Relaxed crystal structures

Co2VSi (Fm-3m), relaxed in PBE:
{"group": "Fm-3m", "cell": {"a": 5.673}, "sites": [["V", "4a", 0, 0, 0], ["Co", "8c", 0.25, 0.25, 0.25], ["Si", "4b", 0.5, 0.5, 0.5]]}

Co2CrSi (Fm-3m), relaxed in PBE:
{"group": "Fm-3m", "cell": {"a": 5.634}, "sites": [["Cr", "4a", 0, 0, 0], ["Co", "8c", 0.25, 0.25, 0.25], ["Si", "4b", 0.5, 0.5, 0.5]]}

Co2HfSi (Fm-3m), relaxed in PBE:
{"group": "Fm-3m", "cell": {"a": 5.96}, "sites": [["Hf", "4a", 0, 0, 0], ["Co", "8c", 0.25, 0.25, 0.25], ["Si", "4b", 0.5, 0.5, 0.5]]}

Co2CrAl (Fm-3m), relaxed in PBE:
{"group": "Fm-3m", "cell": {"a": 5.707}, "sites": [["Cr", "4a", 0, 0, 0], ["Co", "8c", 0.25, 0.25, 0.25], ["Al", "4b", 0.5, 0.5, 0.5]]}
